Relaxed structures from a DFT study of gaseous InCl3(thf); name: trichloro(tetrahydrofuran)indium

They can include metastable forms and fragments. An ion may have rearranged or come apart. Learned potentials proposed many of the starting structures.

The neutral form of InCl3(thf) (4 C, 3 Cl, 8 H, 1 In and 1 O atoms, singlet), relaxed in ωB97X-D3(BJ):
17
pbc="F F F"
In 0.419 -2.518 -0.59
Cl -1.606 -3.613 -0.412
Cl 0.861 -1.493 -2.631
Cl 2.242 -3.17 0.667
C 0.387 1.674 0.62
C -0.762 1.47 -0.372
C -1.261 0.08 -0.01
O -0.071 -0.633 0.447
C 1.035 0.298 0.65
H -0.001 1.94 1.616
H 1.097 2.453 0.308
H -1.553 2.229 -0.284
H -0.384 1.476 -1.406
H -1.977 0.087 0.826
H -1.696 -0.476 -0.852
H 1.752 0.165 -0.176
H 1.517 0.03 1.599

The cation of InCl3(thf) (4 C, 3 Cl, 8 H, 1 In and 1 O atoms, charge +1, doublet), relaxed in ωB97X-D3(BJ):
17
pbc="F F F"
In 0.173 -2.583 -0.499
Cl -1.864 -3.448 -0.884
Cl 2.261 -2.651 -1.675
Cl 1.995 -3.248 0.914
C 0.402 1.659 0.649
C -0.951 1.639 -0.071
C -1.343 0.174 -0.023
O -0.043 -0.533 -0.089
C 1.081 0.401 0.138
H 0.266 1.607 1.741
H 0.995 2.556 0.422
H -1.704 2.272 0.417
H -0.845 1.976 -1.114
H -1.819 -0.115 0.925
H -1.951 -0.174 -0.869
H 1.582 0.545 -0.831
H 1.766 -0.077 0.85

The anion of InCl3(thf) (4 C, 3 Cl, 8 H, 1 In and 1 O atoms, charge -1, doublet), relaxed in ωB97X-D3(BJ):
17
pbc="F F F"
In 3.364 -0.739 1.146
Cl 2.872 1.639 1.215
Cl 2.005 -1.639 -0.663
Cl 5.678 -0.988 0.48
C -1.223 -0.046 -1.253
C -0.515 1.055 -0.431
C -0.757 0.626 1.023
O -1.941 -0.173 0.993
C -1.803 -0.977 -0.174
H -0.522 -0.584 -1.907
H -2.027 0.377 -1.877
H -0.964 2.043 -0.623
H 0.56 1.12 -0.646
H -0.925 1.461 1.718
H 0.093 0.025 1.394
H -2.793 -1.39 -0.421
H -1.104 -1.811 0.025

The neutral form of InCl2(thf) (4 C, 2 Cl, 8 H, 1 In and 1 O atoms, doublet), relaxed in ωB97X-D3(BJ):
16
pbc="F F F"
In -2.786 -0.116 -0.131
Cl -2.327 0.18 -2.441
Cl -2.663 1.913 1.091
C 0.989 0.817 0.491
C 1.097 0.057 -0.854
C 0.257 -1.205 -0.64
O -0.66 -0.86 0.425
C 0.13 -0.096 1.366
H 1.968 1.007 0.953
H 0.484 1.784 0.354
H 2.134 -0.198 -1.116
H 0.676 0.654 -1.676
H 0.862 -2.058 -0.291
H -0.337 -1.504 -1.512
H -0.56 0.435 2.033
H 0.735 -0.812 1.947

The cation of InCl2(thf) (4 C, 2 Cl, 8 H, 1 In and 1 O atoms, charge +1, singlet), relaxed in ωB97X-D3(BJ):
16
pbc="F F F"
In -2.447 -0.559 -1.336
Cl -4.051 0.255 -0.004
Cl -1.881 -1.608 -3.229
C 0.95 0.862 1.084
C 1.621 -0.288 0.326
C 0.712 -0.483 -0.873
O -0.632 -0.138 -0.351
C -0.528 0.535 0.967
H 1.264 0.923 2.135
H 1.171 1.829 0.605
H 1.65 -1.2 0.942
H 2.649 -0.054 0.016
H 0.663 -1.511 -1.257
H 0.927 0.215 -1.695
H -1.196 1.406 0.945
H -0.872 -0.184 1.724

The anion of InCl2(thf) (4 C, 2 Cl, 8 H, 1 In and 1 O atoms, charge -1, singlet), relaxed in ωB97X-D3(BJ):
16
pbc="F F F"
In -3.101 -0.146 -0.211
Cl -1.886 0.869 -2.259
Cl -2.702 1.845 1.371
C 0.815 0.861 0.332
C 1.161 -0.081 -0.836
C 0.263 -1.311 -0.59
O -0.536 -1.018 0.559
C 0.195 -0.085 1.354
H 1.688 1.404 0.728
H 0.052 1.591 0.022
H 2.226 -0.366 -0.824
H 0.929 0.386 -1.804
H 0.864 -2.22 -0.388
H -0.423 -1.509 -1.426
H -0.516 0.404 2.033
H 0.971 -0.624 1.939
